Relaxed structures: amorphous C58H42 at 1.895 g/cm³

A learned potential made each cell by melting and quenching, and DFT then relaxed it at 0 K.

A cell of the glass, at a fixed density (C83H60), relaxed in r2SCAN+rVV10:
143
Lattice="9.749 0 0 0 9.749 0 0 0 9.749" pbc="T T T"
H 1.166 0.957 0.011
H 5.863 4.026 0.039
C 1.653 9.744 0.046
C 9.043 2.55 0.104
C 5.235 4.891 0.246
C 6.318 8.515 0.187
C 6.563 1.301 0.338
H 9.271 1.504 0.256
H 7.638 1.304 0.482
H 8.344 7.123 0.535
C 1.223 6.589 0.828
C 3.213 8.123 0.823
C 6.151 9.699 0.809
C 9.113 4.866 0.947
C 6.257 7.184 0.865
C 2.617 9.486 0.926
H 6.221 2.063 1.044
C 4.142 4.666 0.977
C 9.244 3.39 1.123
H 3.468 5.478 1.207
H 1.734 3.643 1.319
H 4.165 8.119 1.339
H 7.051 4.789 1.367
C 7.689 6.884 1.378
C 0.562 5.568 1.482
C 2.308 7.178 1.523
H 4.604 2.645 1.638
C 2.42 2.885 1.647
C 3.829 3.404 1.729
C 7.894 5.399 1.68
H 5.557 7.144 1.699
H 9.706 0.912 1.801
H 5.828 9.648 1.845
C 1.947 1.732 2.148
C 2.826 0.526 2.214
H 8.038 8.841 2.202
H 3.88 0.78 2.378
C 0.47 1.537 2.548
C 9.518 2.928 2.534
H 5.78 5.283 2.48
C 8.171 7.797 2.487
H 8.026 5.224 2.746
H 9.239 7.644 2.661
H 1.454 8.898 2.745
H 7.558 0.907 2.795
H 3.885 3.723 2.781
C 0.961 5.127 2.8
C 2.525 6.956 2.848
H 8.535 2.813 3.012
C 0.511 3.959 3.344
C 2.294 9.331 3.303
H 7.657 7.628 3.435
H 4.362 5.436 3.463
C 5.442 5.451 3.487
C 1.976 5.851 3.535
C 3.005 8.045 3.642
H 6.132 8.938 3.585
H 5.764 6.453 3.784
C 0.283 0.784 3.875
C 7.47 0.904 3.884
H 5.353 0.604 4.216
H 7.223 1.931 4.162
C 6.278 0.015 4.294
H 9.263 6.334 4.256
C 1.421 0.147 4.404
H 1.886 2.895 4.42
H 4.455 2.965 4.403
C 6.011 4.45 4.416
C 8.801 0.561 4.509
H 7.719 5.658 4.621
C 1.033 3.545 4.674
C 5.394 3.285 4.838
C 2.4 5.554 4.816
C 3.492 7.719 4.842
C 7.243 4.764 4.971
H 0.302 2.895 5.146
H 0.551 7.4 5.161
C 9.528 6.638 5.258
H 3.133 1.946 5.391
C 3.471 6.368 5.361
C 1.495 4.668 5.625
H 8.665 7.113 5.732
C 6.37 9.181 5.661
C 1.485 9.519 5.745
C 3.842 8.69 5.837
C 8.798 9.728 5.79
C 5.903 2.598 5.933
C 7.785 4.083 6.034
C 0.286 5.505 6.124
H 6.355 6.723 6.08
H 5.366 1.729 6.285
H 1.698 1.972 6.345
C 4.402 6.08 6.313
C 2.78 2.019 6.432
C 5.221 8.539 6.357
C 7.545 9.252 6.375
C 2.849 9.426 6.356
C 0.274 9.521 6.493
C 7.04 3.027 6.618
H 4.51 5.081 6.691
C 5.483 7.02 6.686
H 0.013 2.568 6.847
C 8.984 4.578 6.759
C 3.185 3.269 7.046
C 2.149 4.309 6.989
H 0.693 6.031 6.991
C 3.228 0.826 7.163
H 2.56 5.249 7.357
H 2.095 7.333 7.375
H 5.266 8.999 7.367
C 9.586 3.414 7.526
H 8.581 5.221 7.532
C 7.529 8.966 7.787
C 4.202 3.336 7.893
C 0.166 9.243 7.895
H 6.293 0.862 8.025
C 7.334 2.589 7.994
H 6.845 4.952 8.042
C 1.156 3.836 8.102
C 6.032 6.955 8.124
C 4.025 0.914 8.219
H 4.423 4.3 8.309
C 2.082 7.625 8.417
C 8.563 2.877 8.503
C 6.972 5.904 8.535
C 6.551 8.293 8.535
C 8.698 9.24 8.512
C 4.736 2.157 8.61
H 4.123 8.129 8.596
C 6.261 1.751 8.654
H 1.607 3.015 8.666
H 7.98 6.217 8.747
H 0.067 6.807 8.721
H 4.297 0.056 8.807
H 1.032 4.65 8.818
C 1.214 8.749 8.813
C 3.371 7.584 9.143
H 3.693 6.549 9.196
C 0.929 7.182 9.259
C 5.884 6.16 9.518
H 9 5.06 9.634
H 8.677 9.056 9.581
H 4.483 2.36 9.65

A cell of the glass, at a fixed density (C83H60), relaxed in r2SCAN+rVV10:
143
Lattice="9.749 0 0 0 9.749 0 0 0 9.749" pbc="T T T"
H 8.654 3.751 0.002
H 9.394 0.641 0.083
C 9.541 7.536 0.242
C 1.89 9.023 0.242
C 3.309 4.597 0.34
H 2.647 2.668 0.353
H 4.396 2.723 0.406
C 9.225 4.604 0.361
H 3.064 0.991 0.497
C 0.027 1.55 0.549
H 6.16 6.13 0.515
H 6.256 3.774 0.681
H 4.509 7.511 0.671
C 3.493 3.197 0.778
C 0.812 8.354 0.755
C 7.316 8.447 0.841
H 2.488 6.459 0.878
H 0.289 4.21 0.981
H 8.563 5.211 0.971
C 2.336 0.428 1.068
C 6.746 0.997 1.079
H 8.944 2.008 1.082
C 8.43 7.606 1.155
C 2.854 5.511 1.256
C 1.142 1.269 1.533
H 6.8 1.903 1.649
H 4.787 8.97 1.603
C 4.439 7.942 1.667
H 0.57 8.729 1.738
C 7.095 9.539 1.708
H 1.512 2.213 1.939
H 3.434 3.099 1.858
H 0.444 5.947 1.874
H 3.385 7.976 1.936
H 2.854 0.11 1.975
H 5.191 5.049 2.037
H 6.268 7.073 2.336
H 0.702 0.743 2.378
H 5.275 1.694 2.397
C 8.83 7.451 2.515
H 7.421 5.17 2.576
C 3.227 5.548 2.732
C 0.081 6.499 2.722
C 5.227 7.126 2.666
H 7.203 2.788 2.776
C 4.742 5.698 2.791
H 2.779 6.503 3.016
C 7.311 9.339 3.215
H 3.909 2.05 3.344
H 0.764 4.23 3.315
C 4.953 1.761 3.432
H 9.23 2.237 3.403
C 6.719 3.428 3.501
H 7.696 0.529 3.619
C 7.395 4.73 3.578
C 8.314 8.21 3.568
H 1.167 2.45 3.81
H 5.075 5.334 3.751
C 5.929 9.15 3.843
H 8.43 4.615 3.893
C 2.733 4.685 3.854
C 4.97 0.371 3.964
C 0.541 6.149 3.959
C 5.607 2.947 4.067
C 1.241 4.828 4.104
H 3.116 7.53 4.123
C 5.288 7.789 4.058
H 2.63 1.552 4.158
C 0.208 2.195 4.234
H 6.911 5.444 4.231
C 2.57 0.494 4.342
C 3.729 9.536 4.339
C 1.317 9.734 4.622
H 5.877 7.123 4.698
C 3.88 8.085 4.664
C 0.22 0.803 4.753
C 8.876 7.934 4.825
H 1.238 8.68 4.828
C 3.335 3.954 4.856
C 0.059 6.888 5.038
C 4.839 3.619 5.199
C 9.574 3.184 5.28
C 8.811 0.488 5.446
H 5.337 4.576 5.397
C 0.942 4.159 5.47
H 7.701 6.02 5.608
H 6.553 8.619 5.612
C 7.963 1.507 5.798
C 2.297 3.471 5.756
C 8.358 2.93 5.89
C 8.609 8.849 5.975
H 3.138 5.73 6.069
C 3.532 7.83 6.167
H 2.458 8.041 6.21
C 0.352 6.45 6.388
C 5.005 2.793 6.501
H 4.792 6.121 6.519
C 7.196 8.599 6.494
H 4.553 9.7 6.497
C 0.653 5.108 6.6
C 7.313 6.054 6.607
C 6.916 1.254 6.683
C 2.556 2.53 6.688
C 3.744 6.397 6.668
C 7.407 3.547 6.769
H 0.767 9.155 6.877
H 1.816 0.673 7.116
C 3.922 2.252 7.057
C 4.271 8.802 7.052
H 0.536 1.881 7.179
C 6.386 2.518 7.211
C 7.051 7.272 7.185
C 9.577 8.695 7.159
C 6.769 0.038 7.282
C 7.124 4.828 7.279
H 5.194 8.287 7.297
C 1.581 1.693 7.406
C 0.065 7.272 7.483
C 0.446 4.59 7.863
H 4.044 1.676 7.968
H 0.534 3.53 8.021
H 9.192 9.259 8.013
H 3.871 4.048 8.122
C 3.398 6.193 8.142
H 1.915 8.141 8.076
H 2.357 6.475 8.321
C 3.67 9.191 8.335
H 1.757 1.722 8.48
C 6.516 4.867 8.592
C 6.759 7.277 8.564
C 3.545 4.871 8.735
C 2.461 8.784 8.734
C 6.583 9.733 8.671
C 6.373 2.444 8.753
C 9.66 6.749 8.762
H 3.973 6.902 8.751
C 9.718 5.349 8.917
H 4.288 0.023 9.009
C 6.456 6.095 9.224
C 6.328 3.669 9.349
C 6.813 8.498 9.291
C 6.527 1.168 9.442
H 0.316 2.238 9.513

A cell of the glass, at a fixed density (C83H60), relaxed in r2SCAN+rVV10:
143
Lattice="9.749 0 0 0 9.749 0 0 0 9.749" pbc="T T T"
H 0.026 0.858 0.038
H 2.021 0.966 0.126
C 3.498 7.464 0.062
H 5.418 5.173 0.223
H 2.415 7.58 0.205
C 4.108 8.896 0.174
C 5.316 4.087 0.265
H 1.563 3.02 0.454
C 5.576 8.871 0.533
C 7.854 0.152 0.575
H 8.718 2.114 0.566
H 3.727 2.686 0.565
C 3.959 3.735 0.737
C 7.715 4.446 0.971
H 0.904 9.075 0.955
H 6.642 2.529 1.079
C 7.963 6.816 1.075
H 3.608 9.233 1.124
C 6.475 3.605 1.21
C 2.918 4.448 1.23
C 1.755 3.568 1.354
C 3.952 6.734 1.359
C 5.992 8.02 1.506
C 7.833 5.671 1.745
H 0.45 7.559 1.676
C 8.149 9.204 1.695
H 1.773 0.953 1.757
C 7.422 7.958 1.938
C 0.717 8.586 1.912
C 3.234 5.668 1.97
C 5.069 7.136 2.082
H 6.129 3.767 2.237
H 4.36 1.194 2.36
C 1.533 2.93 2.504
H 1.656 8.591 2.476
C 1.307 1.448 2.605
C 9.306 9.297 2.65
C 9.649 1.02 2.837
H 0.419 6.31 2.816
H 5.108 9.386 2.796
H 9.139 3 3.02
H 0.04 4.66 3.071
C 4.499 0.458 3.164
C 8.798 1.988 3.197
C 8.079 5.915 3.19
C 3.225 5.592 3.365
C 9.537 5.658 3.41
C 5.33 6.757 3.445
C 7.687 7.469 3.397
H 6.78 2.521 3.558
C 3.198 0.007 3.719
C 2.141 3.409 3.707
H 7.165 0.848 3.864
H 5.128 0.955 3.905
C 2.168 1.06 3.872
H 7.516 5.265 3.864
C 8.864 8.408 3.938
C 7.551 1.862 3.96
C 2.344 4.777 4.143
C 4.274 6.149 4.146
H 1.683 7.435 4.098
H 9.705 7.749 4.108
C 6.421 7.205 4.156
C 2.767 2.384 4.308
H 4.848 2.672 4.467
H 0.011 3.687 4.496
H 0.036 5.776 4.459
H 1.472 0.746 4.661
C 3.191 8.743 4.763
C 2.384 7.669 4.883
H 9.174 0.458 5.002
C 3.976 2.614 5.129
H 6.662 9.139 5.108
H 6.021 4.65 5.237
C 8.791 9.227 5.289
C 1.994 5.184 5.413
C 7.716 2.228 5.491
C 0.164 3.52 5.537
C 4.134 6.233 5.527
C 6.549 6.766 5.513
H 4.999 9.628 5.466
H 7.139 3.148 5.592
H 3.917 3.576 5.63
H 4.167 1.848 5.866
C 2.711 6.517 5.887
C 4.127 9.134 5.855
C 7.381 9.474 5.855
C 6.354 5.373 5.979
H 1.079 9.074 6.035
H 5.925 1.276 6.086
C 9.056 2.571 6.132
H 7.344 7.224 6.075
C 1.09 4.327 6.166
C 6.988 1.16 6.287
H 8.423 5.201 6.43
C 5.246 6.305 6.413
C 0.079 8.836 6.397
H 3.599 0.106 6.483
H 4.452 8.347 6.504
H 7.198 8.848 6.732
H 1.99 1.409 6.866
C 7.459 5.011 6.898
C 0.054 7.489 7.045
H 8.806 7.088 7.146
H 7.447 3.984 7.218
H 9.622 9.559 7.199
H 2.54 8.128 7.269
C 9.325 2.2 7.438
H 3.393 4.801 7.391
C 2.491 7.044 7.372
C 1.022 6.738 7.632
C 2.725 4.044 7.734
C 1.237 4.194 7.664
C 7.179 1.2 7.773
H 7.384 5.616 7.79
C 2.05 1.809 7.891
C 3.168 2.786 7.941
H 5.32 4.334 7.852
C 5.054 6.805 7.851
H 5.391 7.845 7.915
C 0.797 2.738 8.09
C 4.489 2.42 8.182
C 8.422 1.481 8.268
C 0.584 5.472 8.291
H 6.473 3.169 8.444
C 3.617 6.703 8.446
C 4.76 1.063 8.501
C 5.453 3.509 8.547
H 5.725 6.264 8.521
C 6.167 0.714 8.632
H 1.662 9.536 8.637
H 7.767 7.121 8.729
H 3.467 5.683 8.782
C 3.753 0.217 8.944
C 2.307 0.647 8.862
H 8.399 3.548 8.948
H 0.568 2.785 9.144
C 9.255 5.536 9.133
H 9.236 7.708 9.41
C 8.54 6.866 9.47
C 8.494 4.387 9.615
C 8.74 1.195 9.713
C 6.543 9.725 9.733

A cell of the glass, at a fixed density (C83H60), relaxed in r2SCAN+rVV10:
143
Lattice="9.749 0 0 0 9.749 0 0 0 9.749" pbc="T T T"
C 1.351 7.383 0.004
C 8.75 1.263 0.088
H 2.32 3.028 0.136
H 5.955 5.535 0.063
C 2.436 6.401 0.382
H 7.864 6.698 0.497
H 3.742 1.247 0.651
H 6.951 3.809 0.745
C 3.912 8.263 0.7
C 6.318 9.107 0.674
C 0.614 4.878 0.776
H 8.924 3.113 0.879
H 0.921 7.771 0.949
H 5.224 3.695 1.037
C 1.877 5.22 1.039
C 2.799 3.063 1.104
C 5.191 8.476 1.183
C 3.27 7.197 1.296
C 7.494 8.565 1.254
C 9.09 0.706 1.412
H 0.223 4.115 1.411
H 1.297 1.466 1.478
C 3.505 1.889 1.46
C 6.197 3.596 1.507
C 7.569 7.1 1.466
H 6.593 6.633 1.621
H 2.055 9.179 1.727
H 6.33 2.544 1.773
C 2.725 4.255 1.754
C 8.559 9.285 1.793
H 5.371 7.872 2.054
C 0.486 1.272 2.185
H 8.669 5.543 2.336
H 9.519 7.04 2.413
C 8.523 6.603 2.523
H 0.216 2.252 2.608
C 6.378 4.512 2.639
H 9.054 8.792 2.61
H 4.352 0.497 2.73
C 3.816 1.438 2.666
H 5.708 5.352 2.731
C 3.086 7.028 2.712
C 1.757 9.069 2.761
H 7.689 2.336 3.03
C 3.415 4.561 2.971
C 0.985 0.316 3.211
C 3.563 5.847 3.386
C 2.255 7.897 3.406
H 6.929 8.7 3.533
C 7.344 4.343 3.599
H 5.873 7.272 3.629
C 8.052 3.137 3.67
H 5.888 1.92 3.908
C 3.426 2.107 3.909
H 9.637 4.969 3.892
H 2.331 2.054 4.026
C 3.838 3.553 3.997
C 7.991 6.814 3.953
C 6.774 7.74 4.024
H 4.927 3.603 4.1
H 0.648 0.381 4.238
H 1.551 4.694 4.3
H 3.665 9.225 4.274
H 9.126 8.578 4.402
H 5.961 0.337 4.648
C 7.498 5.468 4.581
C 8.878 2.676 4.732
C 0.54 4.706 4.713
C 1.854 7.364 4.715
C 5.609 1.358 4.797
C 3.907 6.078 4.772
C 9.03 7.575 4.812
H 7.818 0.824 4.902
C 4.109 1.384 5.046
H 3.445 3.903 4.958
H 6.511 5.665 4.999
C 0.607 7.024 5.143
H 6.581 7.933 5.075
C 3.571 9.741 5.228
C 8.609 1.437 5.301
C 0.195 3.398 5.296
H 4.683 5.53 5.283
H 8.099 5.164 5.425
C 2.924 6.695 5.439
H 2.506 0.027 5.46
H 6.167 1.79 5.626
H 8.544 7.687 5.776
H 4.987 8.225 5.784
H 3.921 1.948 5.945
C 0.532 5.721 5.864
H 5.286 3.95 6.3
C 4.351 8.96 6.26
C 9.316 0.977 6.39
C 0.972 2.94 6.361
H 7.026 3.867 6.376
H 9.365 5.638 6.456
H 6.743 0.251 6.649
C 1.683 5.287 6.7
H 4.973 9.623 6.845
C 0.747 1.617 6.861
C 1.905 3.947 6.91
H 5.914 6.094 6.906
C 2.661 6.39 6.876
C 6.13 4.005 6.987
H 3.712 8.436 6.956
C 7.427 9.26 7.028
C 8.797 9.572 7.052
H 3.579 6.151 7.399
H 2.18 7.241 7.357
C 3.151 3.602 7.467
H 3.849 4.411 7.522
H 5.914 7.871 7.532
C 6.973 8.067 7.504
H 8.966 3.198 7.633
C 1.588 0.843 7.731
C 6.211 5.365 7.664
C 3.616 2.391 7.835
C 9.639 8.8 7.824
C 6.084 2.9 7.952
C 7.891 7.099 7.956
C 2.893 1.186 8.091
C 7.595 5.726 8.103
C 4.974 2.141 8.229
C 1.174 9.302 8.164
C 9.188 7.539 8.259
C 7.229 2.548 8.617
C 8.481 3.356 8.604
C 3.748 0.319 8.789
C 8.478 4.868 8.754
C 5.06 0.924 8.922
C 5.344 5.594 8.919
H 4.932 6.603 8.906
C 1.949 8.548 9.043
H 9.246 0.609 9.119
H 4.543 4.872 9.058
C 0.219 6.739 9.073
H 2.997 6.12 9.238
C 3.261 8.895 9.339
C 7.328 1.393 9.389
C 9.585 5.468 9.445
C 6.241 0.533 9.572
H 0.579 2.73 9.605
C 9.252 2.662 9.699

A cell of the glass, at a fixed density (C82H60), relaxed in r2SCAN+rVV10:
142
Lattice="9.7119 0 0 0 9.7119 0 0 0 9.7119" pbc="T T T"
C 6.929 3.746 0.235
H 3.786 0.095 0.287
H 5.98 3.259 0.415
H 9.572 3.685 0.395
C 1.681 4.533 0.439
C 3.428 7.144 0.4
C 0.88 1.958 0.635
H 8.977 6.747 0.555
H 4.202 7.875 0.564
C 0.786 3.427 0.89
H 6.564 5.788 0.867
H 1.713 8.581 0.904
H 7.222 8.054 0.973
C 0.916 9.301 1.072
H 5.729 1.755 1.209
H 3.672 2.235 1.279
H 5.509 8.649 1.332
C 1.473 0.926 1.431
H 4.582 4.257 1.364
C 2.15 5.313 1.442
C 3.13 6.344 1.44
H 8.308 2.727 1.498
C 7.773 3.674 1.497
H 8.504 4.482 1.456
C 6.482 8.36 1.701
H 0.249 8.907 1.822
H 0.639 3.546 1.968
C 3.176 2.268 2.24
H 8.646 0.651 2.345
C 5.798 1.807 2.294
C 2.352 1.108 2.445
H 1.822 5.024 2.426
C 4.626 4.186 2.457
H 8.753 8.054 2.506
H 6.76 1.378 2.551
H 7.412 5.89 2.625
C 3.992 6.594 2.631
H 1.598 7.979 2.631
H 5.051 1.128 2.684
C 5.736 3.211 2.9
C 3.402 3.412 2.922
C 7.109 3.791 2.851
C 4.827 5.588 3.038
C 6.788 8.54 3.01
C 3.704 7.908 3.197
H 0.203 6.594 3.254
C 8.69 0.29 3.375
H 9.234 4.608 3.387
C 2.268 8.35 3.388
C 8.264 8.516 3.368
H 7.688 3.119 3.49
C 7.249 5.192 3.458
C 2.362 0.164 3.624
H 9.697 0.415 3.756
C 4.483 8.84 3.821
H 8.032 0.911 3.971
H 5.536 3.07 3.956
C 2.607 3.719 4.049
C 5.858 8.926 3.998
C 5.929 5.783 4.079
H 6.09 6.864 4.071
C 8.642 5.132 4.155
H 2.983 5.791 4.196
C 9.425 6.468 4.223
H 1.536 0.473 4.272
H 1.87 7.944 4.335
C 3.633 0.215 4.434
H 4.107 1.192 4.403
H 2.078 2.877 4.485
C 8.611 7.638 4.514
C 2.476 4.944 4.607
H 0.507 6.333 4.958
H 6.419 0.989 5.087
C 8.705 4.128 5.265
C 6.213 9.632 5.258
H 5.364 2.329 5.36
H 3.415 0.005 5.487
H 4.183 3.635 5.496
C 5.627 5.547 5.546
H 3.375 7.669 5.583
C 0.147 3.424 5.727
C 7.885 7.682 5.826
C 7.533 3.674 5.862
C 1.989 5.095 5.921
H 7.134 6.903 5.943
H 5.342 9.616 5.924
C 4.72 2.868 6.036
C 7.362 9.08 5.951
C 0.073 2.065 6.059
C 8.512 1.514 6.247
C 8.454 0.119 6.278
H 2.187 1.748 6.336
C 1.215 1.271 6.356
H 4.008 2.161 6.439
C 7.465 2.418 6.446
C 6.444 4.582 6.398
C 4.835 6.241 6.394
C 1.151 4.141 6.475
C 3.566 7.062 6.463
C 9.588 9.015 6.518
C 1.116 9.627 6.63
H 9.666 6.797 6.74
C 2.522 6.023 6.778
C 9.005 7.654 6.892
H 2.002 9.045 6.857
C 5.55 3.553 7.129
H 6.96 5.194 7.151
H 5.088 6.013 7.42
C 6.559 2.54 7.655
C 1.137 3.915 7.84
C 3.583 7.767 7.793
H 6.231 7.764 7.934
C 5.757 8.711 8.148
C 5.787 1.395 8.16
H 0.585 3.063 8.201
C 4.513 3.865 8.152
C 2.336 5.907 8.157
C 4.409 8.84 8.185
C 6.489 0.183 8.31
H 8.323 3.636 8.311
H 4.107 4.842 8.291
C 8.78 7.757 8.396
H 2.723 0.397 8.648
C 4.511 1.519 8.588
C 7.805 0.368 8.718
C 1.765 4.775 8.733
H 0.918 9.475 8.726
C 3.941 2.814 8.755
C 7.594 2.956 8.775
C 3.001 7.012 8.767
C 3.778 0.28 8.905
H 9.422 5.774 8.859
H 7.407 5.688 9.044
C 8.673 9.007 8.967
C 8.337 1.644 9.061
H 5.681 5.381 9.153
C 9.453 6.775 9.282
H 3.054 2.913 9.359
H 0.792 7.028 9.449
C 0.185 9.613 9.532
C 9.608 1.359 9.583
C 6.633 5.22 9.648

A cell of the glass, at a fixed density (C83H60), relaxed in r2SCAN+rVV10:
143
Lattice="9.749 0 0 0 9.749 0 0 0 9.749" pbc="T T T"
C 4.373 3.887 0.018
H 1.038 1.785 0.061
C 1.257 4.674 0.15
C 6.885 1.781 0.23
H 4.585 0.908 0.297
C 5.651 4.736 0.337
C 4.508 6.945 0.29
C 7.146 9.038 0.315
C 8.802 3.533 0.566
H 2.151 5.054 0.639
H 8.961 1.443 0.691
H 9.452 6.632 0.67
H 0.281 9.462 0.67
C 3.784 2.822 0.912
C 1.743 7.948 0.915
H 6.14 1.673 1.019
C 8.227 2.208 0.978
C 9.024 7.561 1.023
C 0.401 3.93 1.152
C 0.476 8.566 1.26
H 0.934 3.01 1.422
H 5.675 8.094 1.394
C 3.791 6.686 1.461
C 6.41 8.877 1.558
H 5.84 0.014 1.829
C 6.094 4.758 1.762
C 2.587 7.414 1.822
H 1.561 0.947 2.026
H 7.067 4.339 1.963
H 2.981 9.68 2.03
H 7.6 6.398 2.076
C 3.647 2.816 2.241
H 0.572 5.8 2.242
C 8.21 7.28 2.272
H 0.48 8.84 2.297
C 8.264 2.19 2.537
C 0.31 4.768 2.462
C 4.213 6.008 2.603
C 2.39 0.602 2.656
H 3.905 3.729 2.746
C 7.303 8.42 2.659
H 9.323 2.099 2.805
H 9.037 4.776 2.818
C 5.368 5.239 2.822
H 7.97 3.171 2.903
H 6.466 1.15 3.077
C 3.203 1.77 3.104
H 2.283 4.424 3.131
H 8.855 7.038 3.124
H 4.566 8.266 3.135
C 2.386 7.275 3.227
H 9.161 9.589 3.247
H 5.843 2.904 3.261
C 7.516 1.177 3.376
C 8.089 9.525 3.387
C 1.289 4.257 3.524
H 1.158 3.177 3.595
C 3.301 6.321 3.658
H 5.121 9.747 3.83
C 6.538 8.086 3.949
C 1.927 9.682 3.947
H 0.527 8.045 3.992
C 5.141 8.666 3.959
C 1.609 8.19 4.096
C 6.029 3.44 4.178
C 5.699 4.748 4.192
H 6.527 7.027 4.193
C 3.342 1.792 4.442
H 8.292 4.819 4.365
H 0.736 1.729 4.627
C 7.615 8.896 4.702
C 1.139 0.769 4.92
C 7.555 1.558 4.869
C 1.179 4.809 4.92
H 4.598 8.449 4.871
H 3.83 2.596 4.975
C 3.328 5.936 5.015
C 2.635 0.672 5.077
H 8.592 1.804 5.098
H 1.824 7.954 5.135
H 8.345 8.276 5.224
C 6.666 2.719 5.292
C 8.564 4.282 5.264
H 5.998 0.313 5.361
C 7.084 0.279 5.533
C 5.668 5.451 5.544
H 0.527 0.193 5.607
C 2.059 5.638 5.574
C 0.078 4.247 5.677
H 0.02 7.001 5.758
H 3.048 0.148 5.923
H 5.887 2.304 5.941
C 4.456 6.189 5.877
C 7.45 3.75 6.069
C 6.555 4.877 6.484
H 0.297 3.83 6.666
H 9.182 1.52 6.785
H 4.192 2.004 6.838
C 0.23 6.741 6.803
H 4.57 3.742 6.853
C 1.71 6.293 6.893
C 4.088 7.215 6.853
H 7.887 3.313 6.965
H 9.339 5.894 7.021
C 7.104 9.663 6.951
C 2.683 7.426 7.174
C 4.931 8.329 7.166
C 6.37 8.416 7.165
C 4.128 2.924 7.416
H 3.064 3.159 7.517
H 1.819 5.573 7.716
C 9.602 7.823 7.739
C 2.212 8.606 7.75
C 8.994 1.254 7.831
C 7.013 7.456 7.823
C 4.464 9.438 7.807
H 6.673 2.332 7.92
C 6.505 5.085 7.871
H 5.166 0.481 8.003
C 7.739 0.498 7.99
C 0.784 8.887 7.971
H 1.42 2.326 8.219
C 3.14 9.609 8.198
C 0.461 0.46 8.269
H 8.999 2.196 8.386
C 6.287 6.319 8.4
C 8.363 7.782 8.377
C 4.747 2.754 8.783
C 1.44 1.419 8.854
C 6.295 2.697 8.869
C 2.816 0.954 8.971
H 1.552 4.031 9.069
C 6.706 4.135 9.058
H 8.541 5.311 9.233
C 7.172 0.436 9.337
H 3.63 4.559 9.337
C 8.118 4.351 9.512
H 0.733 5.532 9.476
H 4.259 7.847 9.497
C 5.536 6.162 9.604
H 1.974 7.766 9.627
C 3.925 1.693 9.652
C 8.142 8.087 9.72
